Relaxed crystal structures

La4Bi3Se (P2/c), relaxed in r2SCAN+rVV10:
{"group": "P2/c", "cell": {"a": 7.95, "b": 9.201, "c": 7.964, "beta": 109.45}, "sites": [["La", "4g", 0.2532, 0.1293, 0.005], ["La", "4g", 0.2578, 0.3794, 0.4985], ["Bi", "2e", 0, 0.1261, 0.25], ["Bi", "2e", 0, 0.6242, 0.25], ["Bi", "2f", 0.5, 0.8731, 0.25], ["Se", "2f", 0.5, 0.3773, 0.25]]}

Sc3Cu4Si4 (Immm), relaxed in r2SCAN+rVV10:
{"group": "Immm", "cell": {"a": 3.932, "b": 6.372, "c": 12.99}, "sites": [["Sc", "2a", 0, 0, 0], ["Sc", "4j", 0.5, 0, 0.3734], ["Cu", "8l", 0, 0.3059, 0.328], ["Si", "4h", 0, 0.1872, 0.5], ["Si", "4i", 0, 0, 0.2166]]}

MgAg6Sn (P4/mmm), relaxed in r2SCAN+rVV10:
{"group": "P4/mmm", "cell": {"a": 5.795, "c": 4.237}, "sites": [["Mg", "1a", 0, 0, 0], ["Ag", "2f", 0, 0.5, 0], ["Ag", "4k", 0.2455, 0.2455, 0.5], ["Sn", "1c", 0.5, 0.5, 0]]}

MgAg6Sn (P-6m2), relaxed in r2SCAN+rVV10:
{"group": "P-6m2", "cell": {"a": 5.872, "c": 4.784}, "sites": [["Mg", "1c", "1/3", "2/3", 0], ["Ag", "3j", 0.8369, 0.1631, 0], ["Sn", "1f", "2/3", "1/3", 0.5], ["Ag", "3k", 0.1668, 0.8332, 0.5]]}

MgAg6Sn (P4/mmm), relaxed in PBEsol:
{"group": "P4/mmm", "cell": {"a": 5.773, "c": 4.208}, "sites": [["Mg", "1a", 0, 0, 0], ["Ag", "2f", 0, 0.5, 0], ["Ag", "4k", 0.2462, 0.2462, 0.5], ["Sn", "1c", 0.5, 0.5, 0]]}

Y4Ir7Ge6 (Im-3m), relaxed in r2SCAN+rVV10:
{"group": "Im-3m", "cell": {"a": 8.337}, "sites": [["Y", "8c", 0.25, 0.25, 0.25], ["Ir", "2a", 0, 0, 0], ["Ir", "12d", 0.25, 0, 0.5], ["Ge", "12e", 0.3194, 0, 0]]}

ZrNi4Zn (F-43m), relaxed in r2SCAN+rVV10:
{"group": "F-43m", "cell": {"a": 6.688}, "sites": [["Zr", "4a", 0, 0, 0], ["Ni", "16e", 0.6241, 0.6241, 0.6241], ["Zn", "4c", 0.25, 0.25, 0.25]]}

LaGaSn (P3m1), relaxed in r2SCAN+rVV10:
{"group": "P3m1", "cell": {"a": 4.451, "c": 4.678}, "sites": [["La", "1a", 0, 0, 0], ["Ga", "1b", "1/3", "2/3", 0.3636], ["Sn", "1c", "2/3", "1/3", 0.5513]]}

LaGaSn (Cmcm), relaxed in r2SCAN+rVV10:
{"group": "Cmcm", "cell": {"a": 4.398, "b": 18.216, "c": 4.219}, "sites": [["La", "4c", 0, 0.1002, 0.25], ["Ga", "4c", 0, 0.4651, 0.25], ["Sn", "4c", 0, 0.7405, 0.25]]}

LaSnGe (Cmcm), relaxed in r2SCAN+rVV10:
{"group": "Cmcm", "cell": {"a": 4.358, "b": 18.308, "c": 4.075}, "sites": [["La", "4c", 0, 0.0987, 0.25], ["Ge", "4c", 0, 0.4578, 0.25], ["Sn", "4c", 0, 0.7388, 0.25]]}
